Relaxed structures from a DFT study of these cases:
- the reaction Y* + F* + Hacac(g) → Y(acac)* + HF(g) at a top Y atom (originally bonded to 3 O and 3 F) on fluorinated bixbyite Y2O3(111), with 3.1 F per nm²
- the reaction Y(acac)* + 2 F* → Y vacancy + YF2(acac)(g) at a top Y atom (originally bonded to 3 O and 3 F) on fluorinated bixbyite Y2O3(111), with 3.1 F per nm²
- the reaction Y* + 3 F* → Y vacancy + YF3(g) at a top Y atom (originally bonded to 3 O and 3 F) on fluorinated bixbyite Y2O3(111), with 3.1 F per nm²
- the reaction Y* + 3 F* + Hacac(g) → Y vacancy + YF2(acac)(g) + HF(g) at a top Y atom (originally bonded to 3 O and 3 F) on fluorinated bixbyite Y2O3(111), with 3.1 F per nm²
- the reaction Y* + F* + Sn(acac)2(g) → Y(acac)* + SnF(acac)(g) at a top Y atom (originally bonded to 3 O and 3 F) on fluorinated bixbyite Y2O3(111), with 3.1 F per nm²
- the reaction Y* + 3 F* + Sn(acac)2(g) → Y vacancy + YF2(acac)(g) + SnF(acac)(g) at a top Y atom (originally bonded to 3 O and 3 F) on fluorinated bixbyite Y2O3(111), with 3.1 F per nm²
- a top Y atom (originally bonded to 3 O and 3 F) carrying 1 acac (the surface has 1 F fewer) on fluorinated bixbyite Y2O3(111), with 3.1 F per nm²

They can include metastable forms and reference structures, such as a clean host or a free molecule. Learned potentials proposed many of the starting structures, and made any amorphous part.

A slab (C5F11H7O68Y48), relaxed in r2SCAN+rVV10 with the first 43 atoms held:
139
Lattice="14.9658 0 0 -7.4829 12.9608 0 0 0 27.5" pbc="T T F"
F 4.047 0.017 6.001
F 12.923 3.493 6
F 5.474 9.456 6.006
F 0.049 6.609 6.212
F -1.782 9.61 6.212
F 1.732 9.696 6.212
O 3.622 6.319 6.573
O -3.82 6.661 6.574
O 0.197 12.935 6.573
O 10.936 0.109 6.799
O 9.258 3.16 6.781
O 2.113 3.43 6.799
O 5.593 3.358 6.781
O 7.597 6.435 6.781
O 9.4 9.412 6.8
Y -1.973 5.538 7.064
Y 3.67 8.479 7.064
Y -1.698 11.896 7.064
Y 3.773 2.04 7.223
Y 7.346 2.067 7.154
Y 11.31 2.242 7.223
Y 9.499 5.325 7.154
Y 5.602 5.561 7.154
Y 7.366 8.671 7.223
Y 0 8.637 7.348
Y 1.765 5.469 7.401
Y -3.626 8.694 7.401
Y 1.86 11.75 7.401
Y 0.272 2.369 7.498
Y -5.563 11.536 7.499
Y 5.291 12.004 7.497
O 1.866 0.789 7.745
O 13.347 1.215 7.743
O 7.237 10.947 7.746
O 5.519 0.789 8.097
O 11.52 4.381 8.097
O -0.263 4.499 8.07
O 5.409 7.783 8.095
O 3.713 10.479 8.072
O -3.451 10.934 8.072
O -1.658 7.551 8.281
O 1.77 7.746 8.28
O -0.112 10.617 8.281
O 7.586 2.313 9.297
O 5.71 5.238 9.298
O 9.177 5.418 9.302
O 11.037 1.944 9.46
O 3.652 2.424 9.461
O 7.766 8.589 9.475
O 2.05 5.146 9.609
O -4.041 8.616 9.623
O 1.987 12.144 9.618
O 0.251 2.136 9.717
O -5.757 11.677 9.717
O 5.496 12.103 9.718
Y 2.116 0.932 10.093
Y 13.094 1.363 10.092
Y 7.234 10.665 10.108
Y 5.639 1.338 10.182
Y 10.991 4.21 10.186
Y 5.84 7.417 10.191
Y 0.009 4.318 10.289
Y 7.493 4.319 10.335
Y -3.759 10.786 10.307
Y 3.72 10.804 10.295
Y 3.983 4.427 10.45
Y 9.144 1.22 10.459
Y 1.886 7.274 10.501
Y 9.341 7.308 10.49
Y -2.1 7.693 10.505
Y 0.215 10.935 10.521
O -0.217 6.477 10.856
O 1.962 9.503 10.878
O -1.775 9.927 10.901
O 4.033 0.015 10.982
O 12.94 3.482 10.987
O 5.469 9.476 10.98
O 7.201 0.056 11.178
O 11.323 6.207 11.174
O 3.946 6.688 11.172
O 5.799 3.227 11.366
O 9.278 3.397 11.372
O 7.4 6.32 11.372
O 13.184 0.877 12.325
O 1.654 1.076 12.344
O 7.623 11.012 12.362
O 9.546 0.85 12.55
O 0.283 4.123 12.504
O 3.448 4.258 12.538
O -4.104 10.707 12.542
O 3.724 11.132 12.513
O 9.49 7.826 12.604
O 1.644 7.425 12.83
O -1.787 7.796 12.78
O 0.2 10.634 12.859
Y -0.218 6.249 13.093
Y 2.158 9.61 13.104
Y -2.003 10.006 13.148
Y -1.766 3.166 13.193
Y 5.593 9.858 13.186
Y -3.848 12.907 13.167
Y 14.94 0.01 13.258
Y 3.664 6.41 13.399
Y -3.715 6.597 13.4
Y 0.103 12.901 13.408
Y 1.969 3.098 13.528
Y 9.366 3.061 13.525
Y 5.474 3.318 13.515
Y 7.643 6.544 13.519
Y 11.291 0.148 13.552
Y 9.152 9.692 13.62
O -2.057 5.201 13.831
O 3.992 8.555 13.826
O -1.943 12.157 13.822
O 7.362 2.186 13.897
O 9.427 5.259 13.896
O 5.705 5.475 13.897
O 7.198 8.62 13.9
O 3.826 1.972 14.051
O 11.36 2.307 14.058
F -0.086 2.055 14.393
F -3.638 8.751 14.434
F 5.729 11.904 14.409
F 1.968 5.162 14.59
F 2.004 12.086 14.607
O -5.737 12.069 14.766
H 2.836 1.273 15.88
O 9.108 9.373 15.884
H 1.088 1.349 16.144
C -5.606 12.334 16.054
C 2.002 0.818 16.428
C -5.701 9.986 16.955
C -5.575 11.4 17.063
H 2.158 0.947 17.496
H 9.233 8.13 18.012
H -5.452 11.789 18.065
C 9.315 9.191 18.231
H -4.718 9.39 18.763
H 8.5 9.494 18.893

A slab (C5F11H7O68Y48), relaxed in r2SCAN+rVV10 with the first 43 atoms held:
139
Lattice="14.9658 0 0 -7.4829 12.9608 0 0 0 27.5" pbc="T T F"
F 4.047 0.017 6.001
F 12.923 3.493 6
F 5.474 9.456 6.006
F 0.049 6.609 6.212
F -1.782 9.61 6.212
F 1.732 9.696 6.212
O 3.622 6.319 6.573
O -3.82 6.661 6.574
O 0.197 12.935 6.573
O 10.936 0.109 6.799
O 9.258 3.16 6.781
O 2.113 3.43 6.799
O 5.593 3.358 6.781
O 7.597 6.435 6.781
O 9.4 9.412 6.8
Y -1.973 5.538 7.064
Y 3.67 8.479 7.064
Y -1.698 11.896 7.064
Y 3.773 2.04 7.223
Y 7.346 2.067 7.154
Y 11.31 2.242 7.223
Y 9.499 5.325 7.154
Y 5.602 5.561 7.154
Y 7.366 8.671 7.223
Y 0 8.637 7.348
Y 1.765 5.469 7.401
Y -3.626 8.694 7.401
Y 1.86 11.75 7.401
Y 0.272 2.369 7.498
Y -5.563 11.536 7.499
Y 5.291 12.004 7.497
O 1.866 0.789 7.745
O 13.347 1.215 7.743
O 7.237 10.947 7.746
O 5.519 0.789 8.097
O 11.52 4.381 8.097
O -0.263 4.499 8.07
O 5.409 7.783 8.095
O 3.713 10.479 8.072
O -3.451 10.934 8.072
O -1.658 7.551 8.281
O 1.77 7.746 8.28
O -0.112 10.617 8.281
O 7.586 2.307 9.294
O 5.699 5.234 9.296
O 9.178 5.41 9.3
O 11.043 1.942 9.464
O 3.654 2.431 9.457
O 7.762 8.587 9.471
O 2.042 5.153 9.617
O -4.039 8.612 9.617
O 1.995 12.144 9.619
O 0.246 2.144 9.711
O -5.759 11.672 9.721
O 5.498 12.102 9.717
Y 2.118 0.937 10.088
Y 13.103 1.359 10.098
Y 7.231 10.661 10.107
Y 5.634 1.336 10.181
Y 10.993 4.208 10.188
Y 5.836 7.412 10.188
Y 0.007 4.323 10.296
Y 7.488 4.312 10.323
Y -3.755 10.786 10.306
Y 3.733 10.8 10.296
Y 9.144 1.221 10.451
Y 3.976 4.428 10.458
Y 1.88 7.283 10.51
Y 9.34 7.308 10.48
Y -2.109 7.694 10.51
Y 0.224 10.935 10.515
O -0.23 6.488 10.878
O 1.979 9.514 10.887
O -1.76 9.919 10.892
O 4.031 0.011 10.969
O 12.941 3.471 11
O 5.47 9.463 10.984
O 7.203 0.056 11.173
O 11.321 6.204 11.176
O 3.939 6.694 11.178
O 5.795 3.225 11.369
O 9.274 3.396 11.369
O 7.396 6.306 11.351
O 13.197 0.851 12.348
O 1.643 1.139 12.302
O 7.579 11.003 12.362
O 9.546 0.852 12.547
O 0.275 4.138 12.515
O 3.445 4.269 12.548
O -4.069 10.661 12.525
O 3.783 11.134 12.525
O 9.479 7.836 12.58
O 1.635 7.451 12.836
O -1.833 7.816 12.831
O 0.201 10.636 12.841
Y -0.226 6.258 13.112
Y 2.173 9.635 13.117
Y -1.988 10.022 13.131
Y -1.748 3.169 13.202
Y 5.621 9.825 13.193
Y -3.836 12.926 13.176
Y 0.047 0.015 13.274
Y 3.653 6.416 13.405
Y -3.743 6.6 13.406
Y 0.1 12.901 13.396
Y 11.309 0.166 13.507
Y 1.967 3.101 13.544
Y 9.365 3.059 13.519
Y 5.463 3.315 13.52
Y 7.637 6.505 13.491
Y 9.141 9.721 13.609
O -2.067 5.202 13.83
O -1.928 12.159 13.821
O 7.365 2.185 13.897
O 9.428 5.25 13.901
O 5.693 5.47 13.9
O 3.993 8.563 13.85
O 7.208 8.554 13.874
O 3.813 1.984 14.056
O 11.365 2.315 14.063
F -5.592 12.178 14.345
F -0.055 2.044 14.421
F 1.936 5.202 14.577
F -3.874 8.722 14.559
F 2.002 12.005 14.559
O 5.766 11.937 14.707
O 8.1 10.384 15.592
C 5.661 12.026 16.02
H 12.024 0.895 16.066
H 3.555 12.377 16.183
C 4.498 12.845 16.497
C 7.654 10.642 16.718
C 6.494 11.449 16.946
H 9.207 9.488 17.629
H 4.473 12.945 17.579
C 8.356 10.094 17.931
H 6.239 11.622 17.983
H 7.667 9.494 18.529
H -6.267 10.915 18.566

A slab (C5F11H7O68Y48), relaxed in r2SCAN+rVV10 with the first 43 atoms held:
139
Lattice="14.9658 0 0 -7.4829 12.9608 0 0 0 27.5" pbc="T T F"
F 4.047 0.017 6.001
F 12.923 3.493 6
F 5.474 9.456 6.006
F 0.049 6.609 6.212
F -1.782 9.61 6.212
F 1.732 9.696 6.212
O 3.622 6.319 6.573
O -3.82 6.661 6.574
O 0.197 12.935 6.573
O 10.936 0.109 6.799
O 9.258 3.16 6.781
O 2.113 3.43 6.799
O 5.593 3.358 6.781
O 7.597 6.435 6.781
O 9.4 9.412 6.8
Y -1.973 5.538 7.064
Y 3.67 8.479 7.064
Y -1.698 11.896 7.064
Y 3.773 2.04 7.223
Y 7.346 2.067 7.154
Y 11.31 2.242 7.223
Y 9.499 5.325 7.154
Y 5.602 5.561 7.154
Y 7.366 8.671 7.223
Y 0 8.637 7.348
Y 1.765 5.469 7.401
Y -3.626 8.694 7.401
Y 1.86 11.75 7.401
Y 0.272 2.369 7.498
Y -5.563 11.536 7.499
Y 5.291 12.004 7.497
O 1.866 0.789 7.745
O 13.347 1.215 7.743
O 7.237 10.947 7.746
O 5.519 0.789 8.097
O 11.52 4.381 8.097
O -0.263 4.499 8.07
O 5.409 7.783 8.095
O 3.713 10.479 8.072
O -3.451 10.934 8.072
O -1.658 7.551 8.281
O 1.77 7.746 8.28
O -0.112 10.617 8.281
O 7.585 2.314 9.299
O 5.709 5.23 9.294
O 9.164 5.398 9.292
O 7.749 8.591 9.447
O 11.044 1.948 9.458
O 3.653 2.414 9.456
O 2.035 5.144 9.609
O -4.04 8.637 9.611
O 2.008 12.138 9.623
O 0.249 2.135 9.716
O -5.752 11.674 9.726
O 5.493 12.097 9.725
Y 2.116 0.942 10.108
Y 13.098 1.366 10.099
Y 7.231 10.655 10.09
Y 5.641 1.329 10.189
Y 11.005 4.22 10.195
Y 5.815 7.406 10.182
Y 0.002 4.312 10.303
Y 7.488 4.317 10.35
Y -3.743 10.797 10.303
Y 3.735 10.789 10.305
Y 9.156 1.231 10.448
Y 3.975 4.415 10.435
Y 9.32 7.312 10.42
Y 1.862 7.24 10.519
Y -2.119 7.705 10.504
Y 0.257 10.943 10.51
O -0.263 6.482 10.888
O 1.979 9.467 10.891
O -1.729 9.934 10.882
O 4.027 0.014 11.003
O 12.949 3.467 10.998
O 5.477 9.461 10.998
O 11.286 6.249 11.128
O 7.223 0.055 11.174
O 3.929 6.68 11.156
O 5.797 3.214 11.371
O 9.29 3.407 11.374
O 7.38 6.337 11.356
O 13.215 0.89 12.344
O 7.608 10.966 12.322
O 1.642 1.11 12.361
O 9.583 0.87 12.532
O 0.317 4.113 12.501
O 3.446 4.24 12.504
O 9.411 7.876 12.501
O -4.015 10.646 12.539
O 3.732 11.107 12.542
O 1.616 7.344 12.903
O -1.878 7.856 12.873
O 0.263 10.654 12.859
Y -0.33 6.231 13.132
Y 2.181 9.544 13.1
Y -1.906 10.068 13.098
Y -1.731 3.168 13.228
Y 5.615 9.851 13.203
Y -3.856 12.906 13.205
Y 7.495 12.933 13.225
Y 3.715 6.369 13.413
Y -3.83 6.633 13.366
Y 0.141 12.939 13.409
Y 9.394 3.08 13.524
Y 5.475 3.309 13.522
Y 7.624 6.589 13.506
Y 9.171 9.713 13.549
Y 11.308 0.156 13.555
Y 2.012 3.152 13.614
O -2.254 5.183 13.605
O 4.031 8.524 13.814
O -1.906 12.188 13.81
O 7.391 2.205 13.885
O 9.361 5.292 13.881
O 5.746 5.473 13.851
O 3.828 1.958 14.061
O 11.386 2.302 14.094
O 7.277 8.691 14.079
F 5.748 11.884 14.403
F -5.687 11.976 14.41
F -4.106 8.606 14.648
O -0.045 1.895 14.711
F 2.01 12.215 14.66
F 2.639 4.99 14.863
O -0.045 4.673 15.08
C 0.035 1.917 16.023
C 0.172 4.402 16.282
H -6.665 12.92 16.335
H 14.033 0.067 16.425
C -0.007 0.582 16.695
C 0.179 3.064 16.776
H 1.417 5.956 16.935
H -0.308 6.304 17.101
C 0.452 5.531 17.226
H 0.055 0.662 17.777
H 0.299 2.932 17.842
H 0.495 5.222 18.268

A slab (C5F11H7O68Y48), relaxed in r2SCAN+rVV10 with the first 43 atoms held:
139
Lattice="14.9658 0 0 -7.4829 12.9608 0 0 0 27.5" pbc="T T F"
F 4.047 0.017 6.001
F 12.923 3.493 6
F 5.474 9.456 6.006
F 0.049 6.609 6.212
F -1.782 9.61 6.212
F 1.732 9.696 6.212
O 3.622 6.319 6.573
O -3.82 6.661 6.574
O 0.197 12.935 6.573
O 10.936 0.109 6.799
O 9.258 3.16 6.781
O 2.113 3.43 6.799
O 5.593 3.358 6.781
O 7.597 6.435 6.781
O 9.4 9.412 6.8
Y -1.973 5.538 7.064
Y 3.67 8.479 7.064
Y -1.698 11.896 7.064
Y 3.773 2.04 7.223
Y 7.346 2.067 7.154
Y 11.31 2.242 7.223
Y 9.499 5.325 7.154
Y 5.602 5.561 7.154
Y 7.366 8.671 7.223
Y 0 8.637 7.348
Y 1.765 5.469 7.401
Y -3.626 8.694 7.401
Y 1.86 11.75 7.401
Y 0.272 2.369 7.498
Y -5.563 11.536 7.499
Y 5.291 12.004 7.497
O 1.866 0.789 7.745
O 13.347 1.215 7.743
O 7.237 10.947 7.746
O 5.519 0.789 8.097
O 11.52 4.381 8.097
O -0.263 4.499 8.07
O 5.409 7.783 8.095
O 3.713 10.479 8.072
O -3.451 10.934 8.072
O -1.658 7.551 8.281
O 1.77 7.746 8.28
O -0.112 10.617 8.281
O 7.581 2.317 9.296
O 5.702 5.234 9.295
O 9.166 5.406 9.295
O 11.052 1.942 9.47
O 3.638 2.416 9.469
O 7.755 8.596 9.466
O 2.037 5.145 9.613
O -4.041 8.618 9.61
O 2.002 12.147 9.612
O 0.248 2.142 9.724
O -5.75 11.672 9.726
O 5.498 12.102 9.727
Y 2.099 0.928 10.129
Y 13.112 1.35 10.123
Y 7.236 10.672 10.126
Y 5.633 1.333 10.186
Y 10.99 4.21 10.183
Y 5.824 7.415 10.185
Y 0.009 4.317 10.295
Y 7.484 4.32 10.341
Y -3.734 10.794 10.294
Y 3.731 10.792 10.294
Y 9.147 1.227 10.447
Y 3.978 4.421 10.443
Y 9.325 7.308 10.446
Y 1.875 7.268 10.503
Y -2.124 7.701 10.497
Y 0.246 10.944 10.504
O -0.251 6.486 10.867
O 1.974 9.485 10.868
O -1.726 9.92 10.865
O 4.019 0.016 10.994
O 12.943 3.482 10.986
O 5.48 9.466 10.996
O 7.207 0.057 11.167
O 11.306 6.213 11.163
O 3.93 6.686 11.164
O 5.797 3.222 11.367
O 9.277 3.408 11.369
O 7.377 6.33 11.367
O 13.25 0.905 12.401
O 1.608 1.102 12.41
O 7.595 11.002 12.385
O 9.555 0.872 12.531
O 0.277 4.146 12.532
O 3.456 4.252 12.528
O 9.438 7.844 12.532
O -3.999 10.61 12.493
O 3.704 11.121 12.495
O 1.618 7.409 12.844
O -1.862 7.834 12.831
O 0.24 10.65 12.837
Y -0.274 6.274 13.077
Y 2.177 9.597 13.092
Y -1.924 10.042 13.095
Y -1.772 3.171 13.176
Y 5.609 9.846 13.204
Y -3.832 12.898 13.2
Y 3.662 6.392 13.403
Y -3.784 6.608 13.394
Y 0.126 12.923 13.403
Y 11.3 0.155 13.537
Y 1.994 3.089 13.535
Y 9.364 3.071 13.519
Y 5.474 3.319 13.518
Y 7.627 6.576 13.517
Y 9.184 9.714 13.545
Y 7.49 12.925 13.464
O -2.115 5.216 13.806
O 4.007 8.533 13.814
O -1.906 12.16 13.817
O 7.369 2.195 13.892
O 9.383 5.282 13.891
O 5.707 5.487 13.886
O 3.836 1.968 14.054
O 11.358 2.323 14.063
O 7.28 8.672 14.054
F 5.56 11.82 14.346
F -5.498 11.903 14.335
F -4.007 8.63 14.605
F 2 12.14 14.613
O -0.083 2.2 14.73
F 2.1 5.14 14.654
H -1.273 4.371 15.764
O 7.519 12.568 15.775
C -0.257 2.497 16.008
H 0.465 4.503 16.018
C -0.43 3.949 16.326
C 14.855 0.17 16.872
C -0.27 1.577 17.025
H -0.595 4.107 17.39
H 7.477 11.238 17.858
H -0.408 1.955 18.029
C 7.358 12.287 18.117
H 6.419 12.43 18.656
H -6.804 12.596 18.79

A molecule (C5F2H7O2Y), relaxed in r2SCAN+rVV10:
17
C5F2H7O2Y
Y 0.657 2.536 -0.847
F 1.433 3.9 0.399
F 0.371 3.091 -2.751
O 1.547 0.534 -0.639
C 1.098 -0.585 -0.218
C 2.061 -1.73 -0.253
C -0.204 -0.785 0.259
C -1.196 0.2 0.349
C -2.549 -0.155 0.885
O -1.037 1.417 0
H 1.625 -2.66 0.101
H 2.932 -1.479 0.357
H 2.422 -1.86 -1.276
H -0.463 -1.781 0.587
H -2.632 -1.202 1.161
H -3.302 0.087 0.132
H -2.761 0.472 1.754
